Relaxed crystal structures

U2NiSi3 (P6/mmm), relaxed in r2SCAN:
{"group": "P6/mmm", "cell": {"a": 7.926, "c": 4.11}, "sites": [["U", "1a", 0, 0, 0], ["U", "3f", 0.5, 0, 0], ["Ni", "2d", "1/3", "2/3", 0.5], ["Si", "6m", 0.1702, 0.3404, 0.5]]}

Zr2NiBe3 (P6/mmm), relaxed in r2SCAN:
{"group": "P6/mmm", "cell": {"a": 7.734, "c": 3.202}, "sites": [["Zr", "1a", 0, 0, 0], ["Zr", "3f", 0.5, 0, 0], ["Ni", "2d", "1/3", "2/3", 0.5], ["Be", "6m", 0.164, 0.328, 0.5]]}

Zr3NiPd2 (Cmcm), relaxed in r2SCAN:
{"group": "Cmcm", "cell": {"a": 3.339, "b": 10.273, "c": 12.756}, "sites": [["Zr", "4c", 0, 0.1402, 0.25], ["Zr", "8f", 0, 0.1402, 0.5924], ["Ni", "4c", 0, 0.4111, 0.25], ["Pd", "8f", 0, 0.4131, 0.5847]]}

Th3NiPd2 (Cmcm), relaxed in r2SCAN:
{"group": "Cmcm", "cell": {"a": 3.808, "b": 11.178, "c": 13.318}, "sites": [["Th", "4c", 0, 0.1378, 0.25], ["Th", "8f", 0, 0.1377, 0.5917], ["Ni", "4c", 0, 0.4116, 0.25], ["Pd", "8f", 0, 0.4161, 0.5843]]}

Th3NiRh2 (Cmcm), relaxed in r2SCAN:
{"group": "Cmcm", "cell": {"a": 3.844, "b": 11.372, "c": 12.498}, "sites": [["Th", "4c", 0, 0.1331, 0.25], ["Th", "8f", 0, 0.1347, 0.5842], ["Ni", "4c", 0, 0.4091, 0.25], ["Rh", "8f", 0, 0.4027, 0.5846]]}

Th3NiRu2 (Cmcm), relaxed in r2SCAN:
{"group": "Cmcm", "cell": {"a": 3.867, "b": 11.542, "c": 11.945}, "sites": [["Th", "4c", 0, 0.137, 0.25], ["Th", "8f", 0, 0.1344, 0.58], ["Ni", "4c", 0, 0.4145, 0.25], ["Ru", "8f", 0, 0.4035, 0.5847]]}

Th3NiIr2 (Cmcm), no spin, relaxed in r2SCAN:
{"group": "Cmcm", "cell": {"a": 3.878, "b": 11.312, "c": 12.58}, "sites": [["Th", "4c", 0, 0.1353, 0.25], ["Th", "8f", 0, 0.1348, 0.5831], ["Ni", "4c", 0, 0.4118, 0.25], ["Ir", "8f", 0, 0.4022, 0.5845]]}

U2NiSi3 (Fmmm), relaxed in r2SCAN:
{"group": "Fmmm", "cell": {"a": 7.962, "b": 13.661, "c": 8.258}, "sites": [["U", "8i", 0, 0, 0.2468], ["U", "8f", 0.25, 0.25, 0.25], ["Ni", "8h", 0, 0.3327, 0], ["Si", "8h", 0, 0.1701, 0], ["Si", "16o", 0.2578, 0.0858, 0]]}

Cm3NiPd2 (Cmcm), relaxed in r2SCAN:
{"group": "Cmcm", "cell": {"a": 3.782, "b": 10.647, "c": 13.265}, "sites": [["Cm", "4c", 0, 0.1381, 0.25], ["Cm", "8f", 0, 0.1379, 0.5911], ["Ni", "4c", 0, 0.4167, 0.25], ["Pd", "8f", 0, 0.4172, 0.5849]]}

Cm3NiPd2 (Pnma), relaxed in r2SCAN:
{"group": "Pnma", "cell": {"a": 7.142, "b": 13.252, "c": 5.642}, "sites": [["Cm", "4c", 0.1771, 0.25, 0.1315], ["Cm", "8d", 0.1833, 0.5909, 0.1433], ["Ni", "4c", 0.0422, 0.25, 0.6421], ["Pd", "8d", 0.0428, 0.5849, 0.6479]]}

Cm3NiPd2 (Cmcm), relaxed in r2SCAN:
{"group": "Cmcm", "cell": {"a": 11.373, "b": 10.619, "c": 4.427}, "sites": [["Cm", "4c", 0, 0.1435, 0.25], ["Cm", "8g", 0.3406, 0.1339, 0.25], ["Ni", "4c", 0, 0.4242, 0.25], ["Pd", "8g", 0.3339, 0.4127, 0.25]]}
